Relaxed structures from a DFT study of Ni on C's site in SiC (P63mc)

They can include metastable forms and reference structures, such as a clean host or a free molecule. Learned potentials proposed many of the starting structures, and made any amorphous part.

A periodic cell (C47NiSi48, charge +2), relaxed in r2SCAN:
96
Lattice="0 0 10.0772 9.2335 5.3309 0 0 10.6619 0" pbc="T T T"
Si 1.534 2.688 0.003
Si 4.61 2.662 0.006
Si 3.076 5.331 0.003
Si 6.135 5.317 0.001
Si 1.557 7.986 0
Si 4.62 7.993 0.006
Si 7.695 8.017 -0.001
Si 3.094 10.647 0.003
Si 6.154 10.66 0.003
Si 9.232 10.667 0.007
Si 7.672 13.316 0.002
Ni 0.018 10.67 1.614
C 1.553 2.68 1.893
C 4.614 2.663 1.894
C 3.071 5.333 1.889
C 6.135 5.337 1.89
C 1.538 7.973 1.889
C 4.615 7.995 1.894
C 7.674 8.007 1.889
C 3.097 10.667 1.893
C 6.152 10.654 1.889
C 9.231 10.662 1.894
C 7.689 13.307 1.891
Si 3.082 1.78 2.538
Si 4.595 4.433 2.531
Si 1.54 4.467 2.532
Si 3.095 7.091 2.532
Si 6.144 7.109 2.535
Si 4.639 9.762 2.531
Si 7.689 9.796 2.532
Si 6.135 12.424 2.531
Si 9.229 12.428 2.535
Si 7.568 4.37 2.592
Si 9.23 7.271 2.6
Si 1.68 9.688 2.601
C 3.075 1.775 4.425
C 1.537 4.446 4.419
C 4.609 4.439 4.418
C 7.679 4.433 4.447
C 3.08 7.103 4.419
C 6.153 7.107 4.422
C 4.619 9.77 4.419
C 7.692 9.778 4.418
C 6.149 12.434 4.418
C 9.231 12.437 4.423
C 9.23 7.121 4.453
C 1.549 9.764 4.454
Si 4.617 2.665 5.049
Si 3.076 5.33 5.049
Si 6.131 5.337 5.048
Si 9.231 5.329 5.036
Si 4.614 7.996 5.049
Si 7.675 8.012 5.05
Si 6.154 10.66 5.049
Si 9.232 10.659 5.049
Si 7.688 13.303 5.048
Si 1.554 2.68 5.05
Si 1.543 7.971 5.05
Si 3.098 10.667 5.05
C 1.541 2.68 6.93
C 4.615 2.664 6.933
C 3.076 5.329 6.934
C 6.138 5.325 6.928
C 1.548 7.984 6.93
C 4.615 7.995 6.934
C 7.689 8.011 6.929
C 3.092 10.656 6.931
C 6.153 10.661 6.934
C 9.231 10.661 6.934
C 7.681 13.314 6.928
C 9.231 5.329 6.96
Si 1.583 0.913 7.505
Si 7.647 6.245 7.504
Si 9.232 14.161 7.505
Si 6.148 3.549 7.562
Si 3.086 3.56 7.568
Si 1.54 6.207 7.567
Si 4.604 6.222 7.567
Si 3.083 8.88 7.563
Si 6.146 8.891 7.567
Si 9.232 8.891 7.563
Si 7.691 11.538 7.567
Si 4.627 11.554 7.568
C 1.575 0.909 9.433
C 7.651 6.242 9.427
C 9.231 14.167 9.428
C -0.001 3.557 9.457
C 3.077 3.555 9.46
C 6.152 3.552 9.457
Si 9.229 5.329 9.511
C 1.539 6.218 9.46
C 4.614 6.219 9.46
C 3.08 8.883 9.458
C 6.154 8.886 9.459
C 4.617 11.549 9.461
C 7.693 11.548 9.46

A periodic cell (C47NiSi48, charge -1, atomic moments summing to 0.5 μB), relaxed in r2SCAN:
96
Lattice="0 0 10.0772 9.2335 5.3309 0 0 10.6619 0" pbc="T T T"
Si 0.013 0.044 0.035
Si 0.02 5.333 0.011
Si 3.099 5.338 0.009
Si 6.173 5.332 0.013
Si 1.56 7.998 0.014
Si 4.639 7.995 0.01
Si 7.707 8.007 0
Si 3.101 10.664 0.012
Si 6.171 10.662 0.009
Si 4.637 13.329 0.011
Si 7.714 13.319 0.014
C 1.643 2.793 1.869
C 0.02 5.341 1.897
C 6.092 5.316 1.889
C 3.104 5.353 1.89
C 1.596 7.938 1.892
C 4.652 7.986 1.897
C 7.678 8.084 1.876
C 3.158 10.649 1.891
C 6.153 10.644 1.89
C 7.647 13.192 1.884
C 4.626 13.318 1.897
Ni 9.166 5.384 2.13
Si 0.08 2.043 2.465
Si 4.597 4.433 2.525
Si 1.582 4.505 2.519
Si 0.013 7.117 2.521
Si 3.125 7.093 2.522
Si 6.197 7.089 2.518
Si 1.674 9.694 2.549
Si 4.658 9.754 2.521
Si 7.697 9.816 2.522
Si 3.086 12.431 2.516
Si 6.133 12.386 2.524
Si 7.518 14.912 2.547
C 0.022 1.785 4.391
C 1.559 4.448 4.417
C 4.622 4.432 4.421
C 0.017 7.109 4.422
C 3.105 7.096 4.421
C 6.181 7.093 4.417
C 4.642 9.76 4.42
C 7.713 9.777 4.418
C 3.093 12.427 4.416
C 6.163 12.418 4.422
C 1.593 9.744 4.455
C 7.668 15.065 4.457
Si 1.561 2.663 5.036
Si 0.02 5.331 5.042
Si 3.097 5.327 5.049
Si 4.642 7.986 5.042
Si 7.715 7.993 5.032
Si 0.017 10.639 4.998
Si 6.173 10.651 5.049
Si 4.633 13.318 5.042
Si 6.16 5.315 5.056
Si 1.567 7.982 5.055
Si 3.107 10.65 5.054
Si 7.699 13.307 5.062
C 1.56 2.666 6.926
C 0.02 5.328 6.93
C 3.097 5.332 6.933
C 6.167 5.33 6.94
C 1.559 7.989 6.942
C 4.637 7.993 6.929
C 7.715 7.996 6.924
C 0.018 10.662 6.914
C 3.104 10.66 6.938
C 6.175 10.658 6.933
C 4.638 13.325 6.93
C 7.714 13.314 6.947
Si 0.021 3.552 7.561
Si 3.103 3.556 7.561
Si 1.557 6.215 7.569
Si 4.636 6.22 7.57
Si 7.713 6.219 7.558
Si 0.02 8.887 7.572
Si 3.099 8.882 7.567
Si 6.175 8.883 7.561
Si 1.561 11.55 7.56
Si 7.716 11.541 7.572
Si 4.639 11.551 7.569
Si 6.178 14.213 7.571
C 3.112 3.567 9.446
C 7.696 6.237 9.445
C 6.17 8.892 9.448
C 1.575 11.565 9.449
C 0.024 3.556 9.456
C 1.558 6.219 9.457
C 4.633 6.224 9.457
C 0.022 8.893 9.473
C 3.102 8.886 9.461
C 7.715 11.541 9.456
C 4.64 11.556 9.458
C 6.178 14.215 9.464
Si 1.577 2.681 10.075

A periodic cell (C47NiSi48, charge +2), relaxed in HSE06:
96
Lattice="0 0 10.0772 9.2335 5.3309 0 0 10.6619 0" pbc="T T T"
Si 4.618 7.987 0.002
Si 9.226 10.667 0.002
Ni 1.075 0.622 1.448
C 1.546 2.667 1.886
C 4.627 2.672 1.886
C 3.079 5.319 1.888
C 6.18 5.345 1.872
C 1.542 7.947 1.891
C 4.61 7.992 1.893
C 7.654 8.022 1.891
C 3.082 10.668 1.886
C 6.143 10.668 1.888
C 9.226 10.658 1.893
C 7.718 13.34 1.873
Si 4.618 4.437 2.525
Si 7.616 4.396 2.546
Si 1.534 4.457 2.533
Si 0.001 7.09 2.534
Si 3.092 7.079 2.533
Si 6.141 7.117 2.534
Si 4.625 9.762 2.533
Si 7.676 9.799 2.532
Si 6.15 12.442 2.525
Si 3.111 1.797 2.558
Si 9.162 7.288 2.631
Si 1.661 9.62 2.631
C 3.072 1.773 4.431
C 1.535 4.443 4.418
C 4.616 4.438 4.409
C 7.707 4.449 4.394
C 3.08 7.098 4.42
C 6.151 7.106 4.419
C 4.616 9.769 4.418
C 7.687 9.779 4.42
C 6.151 12.44 4.409
C 9.23 12.434 4.42
C 9.215 7.128 4.461
C 1.548 9.747 4.462
Si 4.62 2.667 5.048
Si 3.078 5.325 5.047
Si 6.142 5.335 5.035
Si 4.613 7.992 5.05
Si 0.005 10.664 5.036
Si 6.152 10.664 5.047
Si 9.228 10.659 5.05
Si 7.692 13.312 5.035
Si 1.546 2.679 5.06
Si 1.542 7.96 5.066
Si 7.665 8.016 5.066
Si 3.094 10.661 5.059
C 1.531 2.661 6.942
C 4.611 2.662 6.928
C 3.072 5.324 6.931
C 6.149 5.323 6.914
C 9.225 5.325 6.92
C 1.538 7.982 6.938
C 4.612 7.991 6.933
C 7.682 8.002 6.939
C 3.071 10.656 6.942
C 6.148 10.659 6.931
C 9.226 10.659 6.933
C 7.685 13.324 6.914
Si 6.148 3.549 7.549
Si 7.671 6.223 7.524
Si 1.535 11.547 7.54
Si 9.226 14.192 7.524
Si 3.079 3.553 7.557
Si 1.534 6.206 7.567
Si 4.609 6.213 7.555
Si 3.077 8.873 7.56
Si 6.143 8.886 7.567
Si 9.223 8.888 7.56
Si 7.686 11.546 7.556
Si 4.617 11.551 7.558
C 6.147 3.548 9.447
C 7.655 6.225 9.423
C 9.219 14.177 9.423
C 1.548 0.894 9.457
C 3.081 3.561 9.451
C 1.534 6.217 9.461
C 4.61 6.216 9.453
C 3.077 8.872 9.456
C 6.152 8.881 9.46
C 9.223 8.89 9.456
C 4.624 11.55 9.451
C 7.687 11.545 9.453
Si 9.166 5.291 9.845
Si 1.536 2.71 10.045
Si 3.114 10.636 10.045
Si 4.609 2.661 10.071
Si 3.073 5.334 10.075
Si 6.136 5.321 10.055
Si 1.54 7.991 10.074
Si 7.69 7.999 10.073
Si 6.154 10.655 10.075
Si 7.676 13.314 10.055

A periodic cell (C47NiSi48, charge +1, net moment 1 μB), relaxed in HSE06:
96
Lattice="0 0 10.0772 9.2335 5.3309 0 0 10.6619 0" pbc="T T T"
Si 1.525 2.663 0.01
Si 3.075 5.322 0.003
Si 4.612 7.985 0.007
Si 7.697 7.989 0.004
Si 3.073 10.645 0
Si 6.145 10.648 0.003
Si 9.227 10.655 0.006
Si 4.61 13.316 0.007
Ni -0.001 0.2 1.735
C 1.561 2.71 1.906
C 4.611 2.665 1.895
C 3.083 5.346 1.889
C 6.145 5.338 1.883
C 1.534 7.982 1.883
C 4.617 7.997 1.896
C 7.683 8.014 1.902
C 3.078 10.67 1.892
C 6.139 10.655 1.889
C 9.231 10.662 1.897
C 7.681 13.292 1.878
Si 3.075 1.785 2.541
Si 4.606 4.439 2.525
Si 1.554 4.485 2.532
Si 3.088 7.103 2.522
Si 6.153 7.11 2.537
Si 4.621 9.768 2.526
Si 7.678 9.803 2.531
Si 6.135 12.425 2.521
Si 9.227 12.433 2.524
Si 7.607 15.029 2.54
Si 1.621 9.715 2.574
Si 0.018 2.053 2.72
C 3.067 1.781 4.431
C 4.611 4.443 4.414
C 7.685 4.439 4.415
C 1.54 4.457 4.424
C 3.081 7.108 4.411
C 6.157 7.112 4.427
C 1.545 9.768 4.438
C 4.612 9.774 4.418
C 7.684 9.788 4.422
C 6.143 12.438 4.41
C 9.229 12.44 4.414
C 9.231 7.175 4.537
Si 4.613 2.668 5.047
Si 3.081 5.337 5.048
Si 6.144 5.333 5.039
Si 9.23 5.344 5.022
Si 1.543 7.981 5.038
Si 4.612 7.999 5.046
Si 6.144 10.668 5.047
Si 9.229 10.666 5.048
Si 7.683 13.314 5.031
Si 1.561 2.699 5.091
Si 7.667 8.031 5.085
Si 3.083 10.666 5.051
C 3.077 5.324 6.934
C 6.144 5.322 6.92
C 1.548 7.975 6.91
C 4.611 7.993 6.933
C 3.077 10.656 6.933
C 6.143 10.656 6.933
C 9.228 10.656 6.934
C 4.612 13.323 6.934
C 7.674 13.307 6.905
C 9.226 15.982 6.923
C 1.545 2.675 6.96
C 7.678 8.008 6.952
Si 7.669 6.225 7.52
Si 1.547 11.553 7.534
Si 9.228 14.163 7.485
Si 3.085 3.554 7.579
Si 1.538 6.206 7.562
Si 4.61 6.217 7.562
Si 3.073 8.877 7.557
Si 6.14 8.885 7.578
Si 9.229 8.885 7.573
Si 4.613 11.549 7.567
Si 7.684 11.536 7.559
Si 6.151 14.208 7.554
C 7.663 6.216 9.418
C 1.537 11.54 9.447
C 9.225 14.107 9.356
C 3.073 3.542 9.47
C 1.538 6.2 9.456
C 4.611 6.211 9.455
C 3.071 8.873 9.455
C 6.15 8.871 9.469
C 9.228 8.876 9.466
C 4.608 11.54 9.461
C 7.683 11.527 9.453
C 6.152 14.204 9.453
Si 9.201 15.885 9.733
Si 6.141 5.316 10.07
Si 1.539 7.974 10.065
Si 7.678 13.297 10.062

A periodic cell (C47NiSi48), relaxed in HSE06:
96
Lattice="0 0 10.0772 9.2335 5.3309 0 0 10.6619 0" pbc="T T T"
Si 1.522 2.652 0.028
Si 3.075 5.322 0.008
Si 4.612 7.983 0.008
Si 7.705 7.972 0.009
Si 3.057 10.646 0.012
Si 6.141 10.64 0.007
Si 9.228 10.651 0.007
Si 4.613 13.315 0.011
Ni 9.224 5.586 1.721
C 4.622 2.67 1.897
C 1.595 2.755 1.917
C 0.005 5.337 1.896
C 6.145 5.34 1.874
C 3.095 5.371 1.891
C 1.532 8.015 1.89
C 4.628 8.004 1.896
C 7.718 7.994 1.909
C 6.146 10.649 1.891
C 3.087 10.679 1.899
C 7.678 13.268 1.87
Si 3.081 1.795 2.542
Si 4.616 4.45 2.52
Si 1.569 4.502 2.533
Si 0 7.109 2.518
Si 3.09 7.128 2.52
Si 6.173 7.109 2.531
Si 4.621 9.775 2.526
Si 7.694 9.786 2.525
Si 6.142 12.42 2.518
Si 7.655 15.034 2.462
Si 1.576 9.786 2.58
Si 0.092 2.019 2.767
C 3.071 1.787 4.438
C 4.617 4.448 4.41
C 7.7 4.445 4.377
C 1.55 4.467 4.43
C 0.003 7.113 4.411
C 3.089 7.116 4.411
C 6.169 7.118 4.424
C 4.616 9.78 4.421
C 7.69 9.793 4.42
C 6.146 12.441 4.407
C 1.554 9.773 4.452
C 0.011 1.874 4.586
Si 0.003 0.027 5.011
Si 4.618 2.673 5.044
Si 0.002 5.341 5.045
Si 3.089 5.345 5.046
Si 6.161 5.331 5.019
Si 1.551 7.991 5.034
Si 4.622 8.003 5.043
Si 6.15 10.671 5.044
Si 7.689 13.327 5.011
Si 1.568 2.713 5.114
Si 7.678 8.042 5.092
Si 3.083 10.669 5.058
C 3.079 5.324 6.935
C 6.144 5.321 6.903
C 1.554 7.972 6.904
C 4.614 7.994 6.932
C 3.074 10.659 6.944
C 6.143 10.655 6.933
C 9.23 10.656 6.934
C 4.614 13.324 6.934
C 7.673 13.306 6.887
C 9.222 15.978 6.917
C 1.553 2.674 6.981
C 7.676 8.015 6.954
Si 7.668 6.224 7.513
Si 6.156 14.209 7.547
Si 9.228 14.158 7.473
Si 3.088 3.554 7.59
Si 1.539 6.208 7.564
Si 4.614 6.215 7.557
Si 3.073 8.877 7.561
Si 6.143 8.883 7.582
Si 9.23 8.883 7.579
Si 1.532 11.545 7.56
Si 4.612 11.549 7.572
Si 7.685 11.537 7.554
C 9.22 14.068 9.319
C 4.606 6.209 9.449
C 7.646 6.215 9.386
C 7.677 11.514 9.447
C 6.153 14.201 9.447
C 3.075 3.539 9.478
C 1.539 6.198 9.459
C 3.07 8.872 9.458
C 6.152 8.865 9.473
C 9.23 8.873 9.471
C 1.502 11.518 9.476
C 4.603 11.537 9.464
Si 9.136 15.817 9.798
Si 6.142 5.32 10.064
Si 1.532 7.976 10.07
Si 7.681 13.283 10.056

A periodic cell (C47NiSi48, charge -1, net moment 1 μB), relaxed in HSE06:
96
Lattice="0 0 10.0772 9.2335 5.3309 0 0 10.6619 0" pbc="T T T"
Si 4.623 2.678 0.008
Si 0.006 5.342 0.007
Si 3.08 5.349 0.007
Si 6.179 5.341 0.016
Si 1.538 8.028 0.005
Si 4.623 8.008 0.007
Si 6.168 10.67 0.007
Si 7.705 13.36 0.02
Ni 9.119 15.771 1.765
C 1.555 2.679 1.877
C 4.612 2.664 1.894
C 3.043 5.336 1.889
C 6.062 5.329 1.906
C 1.534 8.006 1.893
C 4.616 7.992 1.894
C 7.696 7.978 1.878
C 6.167 10.636 1.889
C 3.15 10.668 1.89
C 9.231 10.666 1.893
C 7.656 13.271 1.907
Si 0.033 1.741 2.484
Si 1.525 4.444 2.509
Si 4.566 4.442 2.522
Si 3.075 7.106 2.52
Si 6.154 7.089 2.522
Si 4.646 9.761 2.515
Si 7.704 9.762 2.513
Si 3.082 12.437 2.514
Si 6.138 12.405 2.523
Si 9.22 12.455 2.534
Si 1.657 9.787 2.598
Si 7.468 4.337 2.705
C 0 1.772 4.394
C 1.529 4.446 4.403
C 4.588 4.434 4.418
C 3.08 7.098 4.416
C 6.154 7.093 4.42
C 4.63 9.76 4.41
C 7.696 9.772 4.407
C 3.075 12.431 4.412
C 6.14 12.417 4.42
C 9.226 12.448 4.431
C 1.582 9.753 4.472
C 7.608 4.395 4.556
Si 1.531 2.666 5.015
Si 3.063 5.327 5.042
Si 4.62 7.989 5.039
Si 7.702 7.992 5.017
Si 6.158 10.649 5.042
Si 3.104 10.654 5.048
Si 9.231 10.664 5.037
Si 4.61 13.321 5.041
Si 9.218 15.968 4.986
Si 6.107 5.32 5.082
Si 1.55 7.987 5.054
Si 7.665 13.296 5.087
C 0.005 0.009 6.9
C 1.545 2.691 6.891
C 4.62 2.67 6.932
C 0.002 5.337 6.929
C 3.075 5.34 6.933
C 6.125 5.339 6.946
C 1.546 7.994 6.934
C 4.618 7.999 6.931
C 7.697 8.013 6.899
C 3.111 10.663 6.914
C 6.165 10.664 6.932
C 7.69 13.312 6.957
Si 1.576 0.914 7.483
Si 0.005 3.557 7.546
Si 7.679 6.237 7.508
Si 0.003 8.886 7.539
Si 3.081 3.563 7.557
Si 6.158 3.561 7.572
Si 1.538 6.225 7.57
Si 4.609 6.231 7.582
Si 3.083 8.894 7.559
Si 6.161 8.888 7.557
Si 7.702 11.547 7.582
Si 4.631 11.557 7.568
C 1.638 0.959 9.327
C 0.01 3.564 9.446
C 7.669 6.264 9.368
C 0.012 8.901 9.424
C 3.093 3.58 9.45
C 6.163 3.568 9.465
C 1.543 6.239 9.461
C 4.622 6.233 9.47
C 3.087 8.902 9.456
C 6.162 8.899 9.451
C 4.64 11.564 9.459
C 7.706 11.565 9.47
Si 0.071 0.119 9.832
Si 1.559 2.681 10.063
Si 7.7 7.999 10.067
Si 3.09 10.682 10.073

A periodic cell (C47NiSi48, charge -2), relaxed in HSE06:
96
Lattice="0 0 10.0772 9.2335 5.3309 0 0 10.6619 0" pbc="T T T"
Si 4.619 2.673 0.009
Si -0.001 5.338 0.007
Si 3.07 5.339 0.008
Si 6.169 5.345 0.012
Si 1.53 8.032 0.015
Si 4.615 8.004 0.007
Si 3.068 10.678 0.01
Si 6.163 10.669 0.008
Si 7.706 13.361 0.018
Ni 9.23 15.683 1.811
C 1.545 2.657 1.874
C 0 5.332 1.892
C 3.036 5.312 1.888
C 6.021 5.334 1.896
C 1.556 7.983 1.898
C 4.618 7.988 1.893
C 7.695 7.973 1.875
C 6.192 10.635 1.888
C 3.208 10.664 1.896
C 4.615 13.32 1.893
C 7.664 13.279 1.898
Si 0.018 1.66 2.449
Si 1.519 4.423 2.503
Si 4.556 4.432 2.518
Si 3.078 7.09 2.517
Si 6.152 7.087 2.511
Si 4.672 9.758 2.517
Si 7.715 9.751 2.505
Si 3.081 12.422 2.511
Si 6.151 12.407 2.518
Si 9.228 12.464 2.531
Si 7.481 4.398 2.622
Si 1.741 9.773 2.648
C 0.001 1.76 4.382
C 1.531 4.435 4.401
C 4.589 4.422 4.414
C 0 7.114 4.429
C 3.088 7.081 4.415
C 6.156 7.088 4.413
C 4.645 9.752 4.414
C 7.704 9.764 4.402
C 3.078 12.419 4.414
C 6.145 12.41 4.415
C 7.611 4.396 4.507
C 1.625 9.728 4.52
Si 0 10.62 4.949
Si 1.525 2.649 5.009
Si 0.001 5.328 5.032
Si 3.067 5.313 5.039
Si 4.624 7.98 5.037
Si 7.71 7.98 5.007
Si 6.169 10.642 5.04
Si 4.613 13.312 5.037
Si 6.117 5.308 5.063
Si 1.567 7.974 5.067
Si 3.12 10.642 5.07
Si 7.668 13.307 5.064
C 0 -0.001 6.884
C 1.54 2.678 6.892
C 0.001 5.331 6.926
C 3.07 5.33 6.931
C 6.122 5.332 6.929
C 1.546 7.98 6.942
C 4.616 7.994 6.929
C 7.694 8.011 6.888
C 3.113 10.662 6.934
C 6.164 10.661 6.931
C 4.619 13.325 6.93
C 7.689 13.312 6.942
Si 1.559 0.9 7.5
Si 0.001 3.55 7.543
Si 7.675 6.233 7.493
Si 0.002 8.886 7.54
Si 3.077 3.552 7.556
Si 6.157 3.558 7.565
Si 1.535 6.217 7.576
Si 4.607 6.223 7.575
Si 3.08 8.889 7.564
Si 6.16 8.882 7.555
Si 7.701 11.547 7.576
Si 4.629 11.554 7.577
C 1.593 0.939 9.347
C 7.636 6.275 9.337
C 0.001 3.561 9.444
C 3.085 3.569 9.448
C 0.003 8.895 9.42
C 6.152 8.9 9.448
C 6.158 3.567 9.46
C 1.536 6.234 9.464
C 4.607 6.229 9.463
C 3.08 8.898 9.459
C 4.629 11.56 9.464
C 7.699 11.562 9.462
Si 9.222 5.45 9.906
Si 1.547 2.664 10.066
Si 7.688 7.994 10.065

A periodic cell (C47NiSi48, charge -4), relaxed in HSE06:
96
Lattice="0 0 10.0772 9.2335 5.3309 0 0 10.6619 0" pbc="T T T"
Si 1.541 2.647 0.006
Si 4.618 2.666 0.008
Si 3.076 5.329 0.006
Si 6.17 5.345 0.004
Si 1.522 7.999 0.005
Si 4.614 7.997 0.008
Si 7.69 7.981 0.006
Si 0.001 10.661 0
Si 3.064 10.672 0.006
Si 6.153 10.663 0.007
Si 9.232 10.66 0.009
Si 7.713 13.333 0.004
C 4.59 2.651 1.892
C 1.577 2.768 1.873
C 3.077 5.325 1.885
C 6.037 5.32 1.873
C 1.617 7.894 1.873
C 4.64 7.982 1.893
C 7.643 8.115 1.874
C 3.188 10.642 1.872
C 6.152 10.666 1.886
C 9.232 10.69 1.895
C 7.625 13.236 1.872
Ni 0.001 0.002 2.051
Si 3.031 1.749 2.506
Si 4.572 4.425 2.515
Si 7.539 4.356 2.506
Si 1.545 4.482 2.511
Si 3.116 7.072 2.513
Si 6.195 7.085 2.507
Si 9.222 7.287 2.509
Si 1.688 9.676 2.507
Si 4.657 9.758 2.511
Si 7.683 9.826 2.515
Si 6.119 12.412 2.513
Si 9.232 12.488 2.506
Si 0.002 0.002 4.307
C 3.06 1.766 4.413
C 4.593 4.433 4.412
C 7.585 4.38 4.434
C 1.543 4.472 4.413
C 0 7.128 4.412
C 3.099 7.089 4.414
C 6.173 7.098 4.413
C 9.232 7.239 4.437
C 1.65 9.707 4.436
C 4.644 9.762 4.413
C 7.69 9.802 4.415
C 6.135 12.423 4.411
Si 1.525 2.687 5.049
Si 4.604 2.658 5.027
Si 0.001 5.349 5.03
Si 3.08 5.33 5.04
Si 6.147 5.31 5.05
Si 1.564 7.998 5.05
Si 4.632 7.987 5.029
Si 3.088 10.638 5.048
Si 6.156 10.664 5.04
Si 7.672 13.332 5.049
Si 7.709 8.017 5.051
C 0.001 0 6.941
C 1.548 2.678 6.929
C 4.616 2.664 6.923
C 3.077 5.33 6.931
C 6.141 5.335 6.929
C 1.543 7.98 6.929
C 4.618 7.995 6.924
C 7.683 8.009 6.93
C 3.093 10.662 6.928
C 6.155 10.661 6.93
C 9.232 10.663 6.924
C 7.689 13.313 6.929
Si 1.504 0.868 7.526
Si 7.733 6.199 7.525
Si 0.001 8.927 7.524
Si 0 3.546 7.554
Si 3.078 3.55 7.565
Si 6.162 3.558 7.555
Si 1.536 6.221 7.564
Si 4.619 6.22 7.565
Si 3.072 8.888 7.553
Si 6.155 8.882 7.565
Si 4.614 11.551 7.565
Si 7.696 11.552 7.564
C 1.576 0.909 9.401
C 7.661 6.243 9.401
C 0.003 8.843 9.399
C 0 3.555 9.452
C 3.085 3.558 9.451
C 6.158 3.556 9.453
C 1.539 6.209 9.45
C 4.608 6.223 9.45
C 3.078 8.884 9.451
C 6.148 8.891 9.451
C 7.693 11.541 9.45
C 4.623 11.556 9.451

A periodic cell (C47NiSi48, charge -3, net moment 1 μB), relaxed in HSE06:
96
Lattice="0 0 10.0772 9.2335 5.3309 0 0 10.6619 0" pbc="T T T"
Si 4.618 2.671 0.005
Si 0 5.337 0.003
Si 3.072 5.337 0.004
Si 6.174 5.344 0.005
Si 1.524 8.025 0.005
Si 4.616 8.002 0.002
Si 3.063 10.677 0.002
Si 6.159 10.666 0.004
Si 7.711 13.353 0.008
C 1.573 2.73 1.872
C 4.605 2.659 1.887
C 0 5.349 1.887
C 3.056 5.336 1.882
C 6.026 5.333 1.882
C 1.577 7.963 1.888
C 4.629 7.99 1.887
C 7.679 8.036 1.878
C 6.172 10.647 1.882
C 3.193 10.661 1.881
C 7.64 13.247 1.884
Ni 9.205 15.889 1.921
Si 0.034 1.833 2.517
Si 4.561 4.434 2.512
Si 1.536 4.464 2.502
Si 3.092 7.097 2.508
Si 6.173 7.09 2.509
Si 4.661 9.761 2.508
Si 7.702 9.785 2.505
Si 3.06 12.425 2.507
Si 6.132 12.406 2.51
Si 9.229 12.477 2.514
Si 7.498 4.36 2.566
Si 1.697 9.757 2.589
C 0 1.836 4.432
C 4.587 4.432 4.408
C 1.538 4.461 4.402
C 3.095 7.092 4.407
C 6.165 7.096 4.412
C 4.646 9.761 4.408
C 7.698 9.788 4.403
C 3.069 12.429 4.412
C 6.138 12.417 4.408
C 9.232 12.455 4.416
C 7.603 4.392 4.474
C 1.627 9.727 4.485
Si 9.231 15.972 4.844
Si 1.528 2.68 5.028
Si 0.002 5.344 5.026
Si 3.072 5.33 5.036
Si 6.126 5.309 5.05
Si 4.628 7.989 5.029
Si 7.706 8.011 5.028
Si 6.164 10.655 5.036
Si 4.61 13.32 5.026
Si 1.569 7.986 5.051
Si 3.109 10.643 5.052
Si 7.664 13.317 5.05
C -0.001 0.002 6.841
C 1.546 2.685 6.906
C 4.618 2.668 6.921
C 0 5.335 6.92
C 3.074 5.332 6.928
C 6.127 5.336 6.922
C 1.549 7.979 6.925
C 4.617 7.998 6.922
C 7.686 8.018 6.905
C 3.105 10.665 6.923
C 6.159 10.664 6.928
C 7.687 13.31 6.926
Si 1.543 0.893 7.501
Si 0.001 3.553 7.544
Si 7.691 6.226 7.494
Si 0.002 8.891 7.51
Si 3.079 3.553 7.56
Si 6.159 3.559 7.554
Si 1.536 6.221 7.567
Si 4.612 6.226 7.567
Si 3.077 8.891 7.553
Si 6.156 8.885 7.559
Si 4.622 11.557 7.568
Si 7.699 11.55 7.568
C 7.651 6.256 9.347
C 1.578 0.919 9.356
C 0.002 3.561 9.442
C 3.085 3.565 9.447
C 0.003 8.865 9.372
C 3.08 8.894 9.45
C 6.154 8.893 9.448
C 6.158 3.562 9.451
C 1.538 6.228 9.454
C 4.609 6.226 9.453
C 4.627 11.558 9.454
C 7.696 11.554 9.453
Si 9.221 5.368 9.966
Si 1.54 2.654 10.07
Si 7.699 7.984 10.071

A periodic cell (C47NiSi48, charge -2, net moment 2 μB), relaxed in HSE06:
96
Lattice="0 0 10.0772 9.2335 5.3309 0 0 10.6619 0" pbc="T T T"
Si 4.624 2.67 0.009
Si 0.007 5.335 0.008
Si 3.082 5.338 0.008
Si 6.182 5.336 0.021
Si 1.537 8.012 0.002
Si 4.623 8.001 0.007
Si 7.706 7.989 0.002
Si 6.165 10.664 0.008
Si 7.713 13.349 0.02
C 1.574 2.727 1.881
C 4.608 2.66 1.892
C 3.066 5.336 1.888
C 6.068 5.324 1.904
Ni 9.123 5.271 1.865
C 1.568 7.947 1.885
C 4.625 7.989 1.892
C 7.663 8.047 1.885
C 6.152 10.648 1.887
C 3.144 10.66 1.882
C 9.231 10.672 1.893
C 7.644 13.253 1.903
Si 3.065 1.77 2.512
Si 0.013 1.877 2.525
Si 4.574 4.435 2.522
Si 1.54 4.467 2.511
Si 3.092 7.094 2.515
Si 6.167 7.091 2.524
Si 1.626 9.735 2.529
Si 4.637 9.762 2.511
Si 7.689 9.793 2.515
Si 6.128 12.405 2.521
Si 9.225 12.458 2.523
Si 7.504 14.991 2.666
C 3.067 1.771 4.413
C 4.587 4.435 4.42
C 1.534 4.458 4.408
C 3.085 7.1 4.412
C 6.16 7.095 4.426
C 9.23 7.149 4.435
C 1.575 9.749 4.439
C 4.629 9.762 4.408
C 7.691 9.784 4.412
C 6.135 12.417 4.419
C 9.225 12.449 4.424
C 7.603 4.39 4.539
Si 9.213 5.318 4.939
Si 1.53 2.68 5.03
Si 4.606 2.659 5.037
Si 3.067 5.334 5.043
Si 1.551 7.995 5.039
Si 4.622 7.99 5.035
Si 7.699 8.007 5.038
Si 3.088 10.646 5.031
Si 6.154 10.652 5.043
Si 9.23 10.67 5.035
Si 6.115 5.316 5.077
Si 7.662 13.299 5.077
C 0.004 0.004 6.88
C 1.549 2.689 6.905
C 4.619 2.667 6.929
C 0.003 5.333 6.928
C 3.078 5.335 6.933
C 6.132 5.336 6.948
C 1.549 7.988 6.919
C 4.62 7.997 6.928
C 7.692 8.009 6.918
C 3.104 10.659 6.906
C 6.161 10.661 6.933
C 7.688 13.306 6.948
Si 1.564 0.903 7.49
Si 7.693 6.225 7.525
Si 0.005 8.882 7.526
Si 0.005 3.553 7.553
Si 3.083 3.558 7.563
Si 6.16 3.556 7.57
Si 1.54 6.223 7.565
Si 4.613 6.228 7.58
Si 3.081 8.89 7.553
Si 6.159 8.884 7.565
Si 7.701 11.544 7.579
Si 4.624 11.552 7.564
C 1.625 0.939 9.338
C 0.009 3.559 9.45
C 7.683 6.242 9.391
C 0.014 8.868 9.393
C 3.087 8.891 9.45
C 3.094 3.569 9.452
C 6.167 3.56 9.464
C 1.546 6.224 9.454
C 4.623 6.225 9.467
C 6.162 8.89 9.453
C 4.637 11.557 9.453
C 7.704 11.554 9.466
Si 0.08 0.051 9.909
Si 1.552 2.666 10.073
Si 3.084 10.674 10.073
